Relaxed structures: Al0.625Ga0.375N/In0.25Al0.75N on Al0.625Ga0.375N(0001)

Each layer is strained to the substrate's lattice, and an alloy is one quasirandom cell.

Bulk In0.25Al0.75N, strained in its (0001) plane (12 Al, 4 In and 16 N atoms), relaxed in r2SCAN+rVV10:
32
Lattice="6.264 0 0 -3.132 5.4248 0 0 0 10.5028" pbc="T T T"
N 1.684 0.834 0.563
N 4.575 0.852 0.621
N -0.02 3.755 0.577
N 3.134 3.607 0.694
In 0.013 1.81 1.321
Al 3.119 1.788 1.297
Al -1.569 4.54 1.262
Al 1.554 4.533 1.252
N -1.665 4.609 3.138
N 1.662 4.59 3.156
N 3.119 1.797 3.253
N 0.014 1.69 3.395
Al 3.145 3.642 3.801
Al 1.561 0.878 3.935
Al 4.701 0.895 3.884
In -0.017 3.659 4.014
N 3.287 3.701 5.68
N 4.826 0.963 5.752
N 1.465 0.822 5.865
N -0.105 3.546 6.127
Al -0.001 1.765 6.592
In 3.148 1.831 6.585
Al -1.592 4.523 6.596
In 1.641 4.529 6.658
N -1.609 4.513 8.533
N -0.016 1.779 8.561
N 3.13 1.819 8.712
N 1.577 4.513 8.768
Al 1.561 0.882 9.198
Al -0.034 3.616 9.185
Al 4.684 0.903 9.266
Al 3.141 3.613 9.299

A superlattice of the two layers (34 Al, 8 Ga, 6 In and 48 N atoms), relaxed in r2SCAN:
96
Lattice="6.264 0 0 -3.132 5.4248 0 0 0 30.926" pbc="T T T"
N 1.568 0.873 0.587
N 4.672 0.872 0.58
N 3.12 3.604 0.553
N -0.012 3.599 0.823
Al -0.013 1.756 1.224
Al 3.121 1.79 1.192
Al -1.598 4.513 1.246
Al 1.575 4.514 1.245
N -0.009 1.735 3.122
N 3.124 1.755 3.1
N -1.591 4.555 3.124
N 1.574 4.556 3.123
Ga -0.008 3.598 3.72
Al 1.559 0.898 3.754
Al 4.688 0.898 3.754
Ga 3.124 3.596 3.761
N 1.564 0.938 5.657
N 4.69 0.938 5.658
N -0.005 3.573 5.673
N 3.127 3.572 5.698
Al -0.004 1.8 6.28
Al 3.127 1.796 6.292
Ga -1.566 4.52 6.31
Ga 1.556 4.519 6.311
N 0 1.849 8.174
N 3.132 1.845 8.183
N -1.564 4.485 8.267
N 1.564 4.485 8.267
Ga 4.701 0.916 8.85
Al 3.132 3.611 8.846
Ga 1.563 0.916 8.851
Al 0 3.608 8.854
N 3.136 3.615 10.741
N 1.567 0.916 10.805
N 4.706 0.916 10.803
N 0.005 3.612 10.756
Al -1.566 4.519 11.346
Al 1.575 4.52 11.347
Al 0.004 1.817 11.394
Al 3.138 1.822 11.367
N 3.142 1.792 13.249
N -1.567 4.56 13.23
N 1.584 4.562 13.232
N 0.007 1.782 13.3
Al 1.597 0.907 13.865
Al 4.685 0.906 13.875
Ga 3.141 3.622 13.916
Ga 0.01 3.651 13.892
N 1.711 0.851 15.737
N 4.581 0.85 15.755
N 0.014 3.776 15.837
N 3.143 3.62 15.896
Al -1.555 4.561 16.442
In 0.02 1.803 16.474
Al 3.141 1.796 16.47
Al 1.581 4.556 16.458
N -1.656 4.625 18.325
N 3.137 1.809 18.437
N 1.683 4.612 18.357
N 0.026 1.701 18.565
Al 3.161 3.654 18.987
Al 1.572 0.893 19.111
Al 4.717 0.913 19.072
In -0.004 3.669 19.18
N 4.834 0.975 20.944
N 3.293 3.707 20.872
N 1.469 0.831 21.05
N -0.099 3.555 21.306
Al 0.006 1.776 21.774
In 3.151 1.837 21.769
Al -1.585 4.53 21.777
In 1.644 4.537 21.838
N -1.609 4.515 23.723
N -0.017 1.782 23.753
N 3.126 1.819 23.903
N 1.572 4.514 23.956
Al 1.557 0.883 24.387
Al 4.682 0.904 24.447
Al -0.036 3.616 24.375
Al 3.138 3.614 24.478
N 1.673 0.828 26.265
N 4.566 0.848 26.307
N -0.031 3.747 26.283
N 3.128 3.603 26.376
Al 1.553 4.529 26.931
In -0.003 1.797 27.021
Al 3.114 1.789 26.976
Al -1.587 4.531 26.958
N -1.701 4.596 28.849
N 1.669 4.591 28.835
N 3.113 1.797 28.933
N -0.014 1.668 29.112
Al 3.115 3.623 29.529
Al 1.565 0.881 29.607
Al 4.668 0.878 29.594
In -0.014 3.661 29.644

A superlattice of the two layers (31 Al, 10 Ga, 7 In and 48 N atoms), relaxed in r2SCAN:
96
Lattice="6.264 0 0 -3.132 5.4248 0 0 0 30.926" pbc="T T T"
N -0.027 1.718 0.569
N -1.613 4.55 0.56
N 3.117 1.749 0.781
N 1.553 4.546 0.807
Ga -0.052 3.574 1.234
Al 1.526 0.877 1.276
Al 4.697 0.902 1.336
Ga 3.135 3.603 1.339
N 1.537 0.919 3.181
N 4.689 0.935 3.22
N -0.033 3.555 3.191
N 3.124 3.567 3.257
Al -0.015 1.792 3.826
Al 3.11 1.783 3.815
Ga 1.538 4.505 3.828
Ga -1.576 4.51 3.857
N -0.01 1.839 5.706
N 3.114 1.832 5.7
N -1.575 4.472 5.798
N 1.548 4.469 5.781
Ga 1.552 0.903 6.372
Ga 4.684 0.9 6.359
Al -0.01 3.598 6.377
Al 3.117 3.597 6.362
N 1.558 0.901 8.31
N 4.693 0.9 8.3
N -0.006 3.601 8.265
N 3.124 3.602 8.255
Al -0.008 1.802 8.878
Al 3.128 1.802 8.868
Al -1.573 4.508 8.854
Al 1.561 4.51 8.854
N 3.135 1.765 10.742
N -1.566 4.554 10.734
N 1.567 4.557 10.735
N -0.002 1.765 10.757
Al 1.572 0.907 11.355
Al 4.694 0.906 11.367
Ga 0.002 3.612 11.376
Ga 3.132 3.604 11.369
N 1.584 0.954 13.239
N 4.694 0.95 13.259
N 0.009 3.581 13.319
N 3.138 3.571 13.303
Al 0.014 1.786 13.87
Al 3.134 1.798 13.918
Ga -1.566 4.547 13.889
Ga 1.583 4.539 13.912
N 0.026 1.678 15.733
N 3.135 1.805 15.848
N -1.657 4.607 15.803
N 1.684 4.592 15.843
Al 4.739 0.925 16.419
Al 3.164 3.636 16.419
Al 1.55 0.904 16.463
In -0.005 3.596 16.544
N 4.87 1.017 18.282
N 3.303 3.711 18.274
N 1.463 0.858 18.396
N -0.086 3.57 18.664
In 3.164 1.833 19.117
Al -1.572 4.552 19.125
Al 0.021 1.801 19.15
In 1.651 4.572 19.169
N 0.001 1.802 21.101
N -1.59 4.539 21.058
N 3.146 1.836 21.24
N 1.592 4.537 21.284
Al 1.579 0.901 21.72
Al -0.016 3.642 21.699
Al 4.698 0.921 21.786
Al 3.156 3.635 21.804
N 1.696 0.846 23.582
N 4.585 0.865 23.64
N -0.01 3.774 23.591
N 3.145 3.621 23.701
In 0.024 1.827 24.314
Al 3.129 1.804 24.299
Al 1.566 4.545 24.254
Al -1.562 4.551 24.266
N -1.665 4.611 26.14
N 3.121 1.804 26.248
N 1.67 4.593 26.155
N 0.016 1.694 26.387
Al 3.147 3.643 26.797
Al 1.564 0.883 26.916
Al 4.701 0.9 26.863
In -0.012 3.663 26.994
N 4.815 0.96 28.726
N 3.278 3.689 28.682
N 1.464 0.818 28.835
N -0.113 3.537 29.106
Al -0.006 1.752 29.545
In 3.141 1.814 29.575
Al -1.594 4.523 29.56
In 1.625 4.529 29.627
